Relaxed structures: CaRhSiN

Superlattices of CaRhSiN and CaRhGeN were built with (100) interfaces. Each has n planes of Si and then n of Ge, and n was varied. Indices refer to the conventional cell of the ordered crystal (P4/nmm). Each stands free: its atoms and lattice relaxed, so the two kinds of layer share one in-plane lattice. The two pure crystals are given unstrained, in the same structure.

CaRhSiN (P4/nmm), relaxed in PBEsol (VASP):
{"group": "P4/nmm", "origin": 2, "cell": {"a": 3.865, "c": 8.27}, "sites": [["Ca", "2c", 0.25, 0.25, 0.6412], ["N", "2c", 0.25, 0.25, 0.3623], ["Rh", "2a", 0.25, 0.75, 0], ["Si", "2c", 0.25, 0.25, 0.1585]]}

CaRhSiN (P4/nmm), relaxed in LDA (our DFT code):
{"group": "P4/nmm", "origin": 2, "cell": {"a": 3.82, "c": 8.218}, "sites": [["Ca", "2c", 0.25, 0.25, 0.6399], ["N", "2c", 0.25, 0.25, 0.3631], ["Rh", "2a", 0.25, 0.75, 0], ["Si", "2c", 0.25, 0.25, 0.1596]]}

CaRhSiN (P4/nmm), relaxed in HSE06 (our DFT code):
{"group": "P4/nmm", "origin": 2, "cell": {"a": 3.892, "c": 8.226}, "sites": [["Ca", "2c", 0.25, 0.25, 0.6409], ["N", "2c", 0.25, 0.25, 0.3585], ["Rh", "2a", 0.25, 0.75, 0], ["Si", "2c", 0.25, 0.25, 0.1552]]}

CaRhSiN (P4/nmm), relaxed in HISS (our DFT code):
{"group": "P4/nmm", "origin": 2, "cell": {"a": 3.882, "c": 8.201}, "sites": [["Ca", "2c", 0.25, 0.25, 0.64], ["N", "2c", 0.25, 0.25, 0.3566], ["Rh", "2a", 0.25, 0.75, 0], ["Si", "2c", 0.25, 0.25, 0.1542]]}

Ca2Rh2SiGeN2 (P4mm), 1 + 1 superlattice, relaxed in PBEsol (VASP):
{"group": "P4mm", "cell": {"a": 3.868, "c": 8.481}, "sites": [["Ca", "1a", 0, 0, 0.3577], ["Ca", "1b", 0.5, 0.5, 0.6316], ["Ge", "1a", 0, 0, 0.8401], ["N", "1a", 0, 0, 0.6282], ["N", "1b", 0.5, 0.5, 0.3615], ["Rh", "2c", 0, 0.5, 0.0092], ["Si", "1b", 0.5, 0.5, 0.1626]]}

Ca2Rh2SiGeN2 (P4mm), 1 + 1 superlattice, relaxed in LDA (our DFT code):
{"group": "P4mm", "cell": {"a": 3.823, "c": 8.425}, "sites": [["Ca", "1a", 0, 0, 0.359], ["Ca", "1b", 0.5, 0.5, 0.6305], ["Ge", "1a", 0, 0, 0.8392], ["N", "1a", 0, 0, 0.6272], ["N", "1b", 0.5, 0.5, 0.3622], ["Rh", "2c", 0, 0.5, 0.0091], ["Si", "1b", 0.5, 0.5, 0.1636]]}

Ca2Rh2SiGeN2 (P4mm), 1 + 1 superlattice, relaxed in HSE06 (our DFT code):
{"group": "P4mm", "cell": {"a": 3.901, "c": 8.435}, "sites": [["Ca", "1a", 0, 0, 0.358], ["Ca", "1b", 0.5, 0.5, 0.6312], ["Ge", "1a", 0, 0, 0.8439], ["N", "1a", 0, 0, 0.6317], ["N", "1b", 0.5, 0.5, 0.3573], ["Rh", "2c", 0, 0.5, 0.0094], ["Si", "1b", 0.5, 0.5, 0.1591]]}

Ca2Rh2SiGeN2 (P4mm), 1 + 1 superlattice, relaxed in HISS (our DFT code):
{"group": "P4mm", "cell": {"a": 3.893, "c": 8.404}, "sites": [["Ca", "1a", 0, 0, 0.3589], ["Ca", "1b", 0.5, 0.5, 0.6305], ["Ge", "1a", 0, 0, 0.845], ["N", "1a", 0, 0, 0.6337], ["N", "1b", 0.5, 0.5, 0.3554], ["Rh", "2c", 0, 0.5, 0.0093], ["Si", "1b", 0.5, 0.5, 0.1579]]}

Ca2Rh2SiGeN2 (P21/m), 2 + 2 superlattice, relaxed in PBEsol (VASP):
{"group": "P2_1/m", "cell": {"a": 7.735, "b": 3.867, "c": 8.482, "beta": 90.04}, "sites": [["Ca", "2e", 0.1245, 0.75, 0.6337], ["Ca", "2e", 0.3738, 0.25, 0.3596], ["Ge", "2e", 0.3721, 0.25, 0.8374], ["N", "2e", 0.12, 0.75, 0.3598], ["N", "2e", 0.3689, 0.25, 0.6263], ["Rh", "2e", 0.1217, 0.25, 0.0049], ["Rh", "2e", 0.3713, 0.75, 0.0052], ["Si", "2e", 0.1221, 0.75, 0.1606]]}

Ca2Rh2SiGeN2 (P21/m), 2 + 2 superlattice, relaxed in LDA (our DFT code):
{"group": "P2_1/m", "cell": {"a": 7.641, "b": 3.82, "c": 8.43, "beta": 90.04}, "sites": [["Ca", "2e", 0.1249, 0.75, 0.6322], ["Ca", "2e", 0.3744, 0.25, 0.3607], ["Ge", "2e", 0.3721, 0.25, 0.8365], ["N", "2e", 0.12, 0.75, 0.3606], ["N", "2e", 0.3689, 0.25, 0.6254], ["Rh", "2e", 0.1219, 0.25, 0.0049], ["Rh", "2e", 0.3716, 0.75, 0.0051], ["Si", "2e", 0.1222, 0.75, 0.1616]]}

Ca2Rh2SiGeN2 (P21/m), 2 + 2 superlattice, relaxed in HSE06 (our DFT code):
{"group": "P2_1/m", "cell": {"a": 7.807, "b": 3.907, "c": 8.423, "beta": 90.06}, "sites": [["Ca", "2e", 0.1248, 0.75, 0.6338], ["Ca", "2e", 0.3744, 0.25, 0.3602], ["Ge", "2e", 0.3715, 0.25, 0.8426], ["N", "2e", 0.1199, 0.75, 0.3561], ["N", "2e", 0.3695, 0.25, 0.6307], ["Rh", "2e", 0.1212, 0.25, 0.0057], ["Rh", "2e", 0.3708, 0.75, 0.0058], ["Si", "2e", 0.1215, 0.75, 0.1572]]}

Ca2Rh2SiGeN2 (P21/m), 2 + 2 superlattice, relaxed in HISS (our DFT code):
{"group": "P2_1/m", "cell": {"a": 7.79, "b": 3.898, "c": 8.391, "beta": 90.06}, "sites": [["Ca", "2e", 0.125, 0.75, 0.6331], ["Ca", "2e", 0.3747, 0.25, 0.3611], ["Ge", "2e", 0.3716, 0.25, 0.8439], ["N", "2e", 0.1201, 0.75, 0.3544], ["N", "2e", 0.3697, 0.25, 0.6328], ["Rh", "2e", 0.1212, 0.25, 0.0056], ["Rh", "2e", 0.3707, 0.75, 0.0058], ["Si", "2e", 0.1215, 0.75, 0.1562]]}

CaRhGeN (P4/nmm), relaxed in PBEsol (VASP):
{"group": "P4/nmm", "origin": 2, "cell": {"a": 3.874, "c": 8.686}, "sites": [["Ca", "2c", 0.25, 0.25, 0.6331], ["Ge", "2c", 0.25, 0.25, 0.1638], ["N", "2c", 0.25, 0.25, 0.3708], ["Rh", "2a", 0.25, 0.75, 0]]}

CaRhGeN (P4/nmm), relaxed in LDA (our DFT code):
{"group": "P4/nmm", "origin": 2, "cell": {"a": 3.825, "c": 8.633}, "sites": [["Ca", "2c", 0.25, 0.25, 0.6318], ["Ge", "2c", 0.25, 0.25, 0.1648], ["N", "2c", 0.25, 0.25, 0.3716], ["Rh", "2a", 0.25, 0.75, 0]]}

CaRhGeN (P4/nmm), relaxed in HSE06 (our DFT code):
{"group": "P4/nmm", "origin": 2, "cell": {"a": 3.908, "c": 8.649}, "sites": [["Ca", "2c", 0.25, 0.25, 0.6326], ["Ge", "2c", 0.25, 0.25, 0.1603], ["N", "2c", 0.25, 0.25, 0.3671], ["Rh", "2a", 0.25, 0.75, 0]]}

CaRhGeN (P4/nmm), relaxed in HISS (our DFT code):
{"group": "P4/nmm", "origin": 2, "cell": {"a": 3.9, "c": 8.615}, "sites": [["Ca", "2c", 0.25, 0.25, 0.6317], ["Ge", "2c", 0.25, 0.25, 0.159], ["N", "2c", 0.25, 0.25, 0.3651], ["Rh", "2a", 0.25, 0.75, 0]]}
